Relaxed surfaces of Hf3N4 (C2/m)

Miller indices refer to the conventional cell with roughly a = 10.5 Å, b = 3.2 Å, c = 5.5 Å, beta = 100.0°. A slab's termination, or an adsorbate's site, needn't be the most stable one. Unless it was free, the lattice is the bulk crystal's, which may come from another functional.

A (101) slab (15 Hf and 20 N atoms), relaxed in r2SCAN:
35
Lattice="3.2008 0 0 0 13.2446 0 0 0 24.073" pbc="T T F"
Hf 0 0.105 7.686
N 1.6 1.361 7.711
N 1.6 5.783 7.684
N 1.6 8.715 7.733
N 1.6 11.686 7.767
Hf 0 7.041 7.898
Hf 0 10.131 7.961
Hf 1.6 5.042 9.562
Hf 1.6 1.876 9.713
N 0 0.205 9.797
N 0 3.358 9.841
N 0 6.401 9.875
N 0 10.491 9.955
Hf 1.6 11.898 10.202
N 1.6 2.035 11.928
N 1.6 5.059 11.965
Hf 0 6.622 12.037
Hf 0 9.79 11.96
Hf 0 3.455 12.113
N 1.6 8.186 12.108
N 1.6 11.209 12.145
Hf 1.6 1.347 13.871
N 0 2.753 14.119
N 0 6.844 14.198
N 0 9.886 14.232
N 0 13.04 14.277
Hf 1.6 11.369 14.36
Hf 1.6 8.202 14.512
Hf 0 3.113 16.112
Hf 0 6.204 16.175
N 1.6 1.558 16.306
N 1.6 4.53 16.34
N 1.6 7.461 16.389
N 1.6 11.883 16.362
Hf 0 13.139 16.387
